Relaxed structures: Fd-3m Ca2Nb2O7(110) on F-43m NbRuSb(110)

1 cell of Ca2Nb2O7(110) on 3 of NbRuSb(110), with [1-10] along [1-1-2]; the film is strained by +2.3% and +2.3% in the plane and −1.2% along its normal. The learned potential PET-MAD placed the film on the substrate, for up to three pairs of terminations. DFT then relaxed up to 6 Å on each side of the interface, with the rest of the substrate held and the rest of the film rigid, and the same atoms of each slab alone.

The interface (20 Ca, 53 Nb, 70 O, 33 Ru and 33 Sb atoms), relaxed in r2SCAN+rVV10:
209
Lattice="4.3486 6.1499 0 -8.6973 6.1499 0 0 0 56" pbc="T T F"
Sb -4.35 3.187 6.629
Sb -0.001 3.187 6.629
Sb -4.35 9.337 6.629
Nb 0 0.055 6.916
Ru -2.171 1.536 6.939
Nb -4.349 6.205 6.916
Nb 0 6.205 6.916
Ru -6.52 7.686 6.939
Ru -2.171 7.686 6.939
Nb -2.174 3.064 8.885
Ru -4.349 4.665 8.944
Ru 0 4.665 8.944
Nb -6.523 9.214 8.885
Nb -2.174 9.214 8.885
Ru -4.349 10.815 8.944
Sb -6.522 6.14 9.01
Sb -2.174 6.14 9.01
Sb 2.175 6.14 9.01
Nb 0 0.014 11.147
Ru -2.175 1.543 11.146
Sb -4.349 3.084 11.103
Sb 0 3.084 11.103
Nb -4.348 6.164 11.147
Nb 0 6.164 11.147
Ru -6.524 7.693 11.146
Ru -2.175 7.693 11.146
Sb -4.349 9.234 11.103
Nb -2.174 3.075 13.294
Nb 2.174 3.075 13.294
Ru -4.349 4.612 13.294
Ru 0 4.612 13.294
Sb -6.523 6.15 13.294
Sb -2.174 6.15 13.294
Sb 2.174 6.15 13.294
Nb -2.174 9.225 13.294
Ru -4.349 10.762 13.294
Nb 0 0 15.468
Ru -2.174 1.538 15.468
Sb -4.349 3.075 15.468
Sb 0 3.075 15.468
Nb -4.349 6.15 15.468
Nb 0 6.15 15.468
Ru -6.523 7.687 15.468
Ru -2.174 7.687 15.468
Sb -4.349 9.225 15.468
Nb -2.174 3.075 17.642
Nb 2.174 3.075 17.642
Ru -4.349 4.612 17.642
Ru 0 4.612 17.642
Sb -6.523 6.15 17.642
Sb -2.174 6.15 17.642
Sb 2.174 6.15 17.642
Nb -2.174 9.225 17.642
Ru -4.349 10.762 17.642
Nb 0 0 19.817
Ru -2.174 1.538 19.817
Sb -4.349 3.075 19.817
Sb 0 3.075 19.817
Nb -4.349 6.15 19.817
Nb 0 6.15 19.817
Ru -6.523 7.687 19.817
Ru -2.174 7.687 19.817
Sb -4.349 9.225 19.817
Nb -2.174 3.075 21.991
Nb 2.174 3.075 21.991
Ru -4.349 4.612 21.991
Ru 0 4.612 21.991
Sb -6.523 6.15 21.991
Sb -2.174 6.15 21.991
Sb 2.174 6.15 21.991
Nb -2.174 9.225 21.991
Ru -4.349 10.762 21.991
Nb -4.349 6.153 24.146
Sb 0.001 3.065 24.16
Nb 0.013 6.148 24.166
Nb 4.345 6.143 24.176
Ru -6.513 7.688 24.15
Ru -2.176 7.681 24.154
Ru 2.165 7.685 24.186
Sb -4.331 9.227 24.155
Sb -0.017 9.221 24.157
Nb -2.24 3.055 26.346
Ru -4.353 4.626 26.33
Ru 0.004 4.633 26.309
Sb -6.546 6.098 26.273
Sb -2.178 6.117 26.284
Nb -6.452 9.216 26.325
Sb 2.2 6.144 26.377
Nb -2.178 9.181 26.388
Ru -4.353 10.742 26.351
Sb 0.02 2.829 28.167
Nb -4.348 6.165 28.418
Nb -0.072 6.254 28.448
Ru -6.492 7.538 28.396
Ru -2.176 7.664 28.376
Sb -4.375 3.23 28.645
Ru 2.118 7.589 28.607
Sb -4.371 9.228 28.623
Nb -4.257 12.191 28.644
O 0.057 5.563 30.254
O -2.145 1.84 30.746
O 4.146 6.02 30.729
Nb 1.969 6.098 30.68
Ca -0.168 3.155 31.101
O 2.144 4.1 31.161
O -7.296 7.886 32.282
Ca -3.497 3.054 32.434
O -3.829 5.566 32.444
Nb -8.027 6.054 32.523
Ca -1.373 6.155 32.543
O 1.312 6.37 32.531
Nb -5.842 9.305 32.641
O -4.163 10.25 32.585
O -1.316 3.879 32.714
O -1.107 8.289 32.713
O -6.494 5.577 33.564
O -4.918 7.933 33.718
O 3.794 6.52 33.794
O 2.044 4.056 34.011
Nb -4.572 6.035 34.013
Ca -2.462 9.215 34.138
Nb 1.696 6.183 34.377
Ca -0.385 3.119 34.542
O -4.396 4.128 34.706
O -2.714 6.504 34.699
O 1.641 8.056 34.723
O -0.052 5.685 34.779
Nb -3.543 3.157 36.085
O -1.917 4.152 36.144
O 2.492 5.734 36.1
O -5.17 6.435 36.088
O -3.588 9.909 36.065
O 0.806 2.171 36.164
Ca -7.978 6.037 36.244
Nb -1.512 6.276 36.159
O -0.875 8.054 36.153
Ca -5.679 8.951 36.158
O -4.421 4.151 37.502
O -0.069 5.683 37.501
O -2.758 6.502 37.523
O 1.567 8.041 37.51
Ca -0.311 3.093 37.909
Nb 1.735 6.182 37.886
Ca -2.496 9.185 37.921
Nb -4.767 6.006 37.957
O 2.103 4.154 38.333
O 3.762 6.497 38.335
O -6.596 5.68 38.352
O -4.952 8.021 38.352
Nb -5.674 9.271 39.635
Ca -3.59 3.008 39.728
O -1.432 3.805 39.743
O -1.399 8.394 39.743
O -4.085 10.293 39.738
O 1.246 1.909 39.752
O -4.067 5.679 39.754
Ca -1.486 6.1 39.756
Nb -8.038 6.262 39.753
O 1.3 6.517 39.753
O 2.102 4.151 41.142
O -6.591 5.683 41.14
O -4.956 8.041 41.149
O 3.765 6.502 41.162
Nb -4.788 6.182 41.526
Ca -2.486 9.243 41.548
Ca -0.322 3.035 41.56
Nb 1.756 6.006 41.596
O -4.42 4.154 41.972
O -0.073 5.68 41.991
O -2.761 6.497 41.974
O 1.571 8.021 41.991
Nb -3.5 3.122 43.274
O 0.776 2.244 43.382
O -1.91 4.144 43.377
O 2.456 5.679 43.394
Ca -8.009 6.1 43.395
Nb -1.515 6.262 43.392
O -5.223 6.517 43.392
O -0.928 8.059 43.391
Ca -5.764 9.158 43.367
O -3.606 9.955 43.383
O -4.375 4.106 44.768
O -0.074 5.645 44.781
O -2.728 6.481 44.804
O 1.612 8.039 44.782
Ca -0.389 3.098 45.068
Nb 1.682 6.201 45.093
Ca -2.477 9.17 45.307
O -0.574 0.424 45.541
O 2.036 4.1 45.526
Nb -4.632 5.962 45.452
O -6.515 5.583 45.839
O -4.893 7.918 45.842
O -1.155 8.197 46.793
Ca -3.572 3.041 46.912
Nb -8.11 6.136 46.903
Nb -5.794 9.322 46.867
O -4.127 10.282 46.859
O -1.323 3.714 47.005
O -3.85 5.487 47.019
Ca -1.455 6.061 47.026
O 1.361 6.464 46.987
O -7.312 7.91 47.181
O 2.303 3.976 48.465
O 3.962 6.216 48.477
Ca -0.215 3.019 48.677
Nb 1.815 6.071 48.78
O 0.192 5.396 49.275
O 2.014 7.766 49.379

The strained slab of Fd-3m Ca2Nb2O7(110) alone (20 Ca, 20 Nb and 70 O atoms), relaxed in r2SCAN+rVV10:
110
Lattice="4.3486 6.1499 0 -8.6973 6.1499 0 0 0 33.6" pbc="T T F"
O 0.285 5.446 7.14
O -2.408 1.776 7.316
Nb 1.837 6.163 7.743
Ca -0.16 3.079 7.838
O 3.954 6.272 8.019
O 2.291 4.011 8.069
O -7.279 7.923 9.331
Ca -3.497 2.98 9.444
O -1.237 3.735 9.531
O -3.798 5.476 9.487
O 1.331 6.409 9.541
Nb -8.1 6.141 9.601
Ca -1.381 6.082 9.577
Nb -5.813 9.346 9.629
O -4.134 10.31 9.639
O -1.101 8.223 9.718
O -6.471 5.601 10.6
O -4.85 7.934 10.65
O -0.556 0.43 10.953
O 2.046 4.096 10.998
Nb -4.601 6.035 11.004
Ca -2.455 9.214 11.131
Nb 1.704 6.165 11.444
Ca -0.344 3.054 11.466
O -4.407 4.108 11.727
O -2.708 6.483 11.714
O 1.621 8.039 11.728
O -0.059 5.664 11.76
Nb -3.546 3.162 13.094
O -1.906 4.134 13.135
O 2.48 5.692 13.122
O -5.166 6.436 13.096
O -3.58 9.911 13.077
O 0.818 2.189 13.163
Ca -7.926 6.045 13.242
Nb -1.523 6.269 13.167
O -0.87 8.037 13.169
Ca -5.671 8.967 13.182
O -4.422 4.146 14.518
O -0.07 5.677 14.517
O -2.76 6.496 14.539
O 1.565 8.035 14.526
Ca -0.313 3.087 14.925
Nb 1.733 6.177 14.902
Ca -2.498 9.179 14.937
Nb -4.769 6 14.973
O 2.101 4.149 15.349
O -6.598 5.674 15.368
O 3.76 6.492 15.351
O -4.954 8.015 15.367
Ca -3.592 3.002 16.744
Nb -5.676 9.266 16.651
O 1.244 1.903 16.768
O -1.433 3.799 16.759
O -4.068 5.673 16.77
Ca -1.488 6.094 16.772
Nb -8.039 6.256 16.769
O 1.298 6.511 16.769
O -1.4 8.388 16.759
O -4.086 10.288 16.754
O 2.101 4.146 18.158
O -6.593 5.677 18.156
O 3.763 6.496 18.178
O -4.958 8.035 18.165
Nb -4.79 6.177 18.542
Ca -0.324 3.03 18.576
Nb 1.754 6 18.612
Ca -2.488 9.237 18.564
O -4.422 4.149 18.988
O -0.075 5.674 19.007
O -2.763 6.492 18.99
O 1.569 8.015 19.007
Nb -3.502 3.116 20.29
O 0.774 2.238 20.398
O -1.912 4.138 20.393
O 2.455 5.673 20.409
Ca -8.011 6.094 20.411
Nb -1.516 6.256 20.408
O -5.225 6.511 20.408
O -0.93 8.053 20.407
Ca -5.766 9.152 20.383
O -3.608 9.949 20.398
O -4.377 4.1 21.784
O -0.076 5.639 21.797
O -2.729 6.475 21.82
O 1.61 8.033 21.798
Ca -0.39 3.092 22.084
Nb 1.681 6.195 22.109
Ca -2.478 9.165 22.323
O 2.034 4.094 22.542
Nb -4.633 5.956 22.468
O -0.575 0.418 22.557
O -6.517 5.578 22.855
O -4.895 7.912 22.858
O -1.157 8.191 23.809
Ca -3.574 3.036 23.927
Nb -8.112 6.13 23.919
Nb -5.796 9.316 23.882
O -4.129 10.276 23.875
O -1.325 3.708 24.02
O -3.852 5.481 24.035
Ca -1.456 6.055 24.042
O 1.36 6.458 24.003
O -7.314 7.904 24.197
O 2.301 3.97 25.481
O 3.96 6.21 25.493
Ca -0.217 3.013 25.693
Nb 1.813 6.065 25.796
O 0.19 5.39 26.291
O 2.012 7.76 26.395
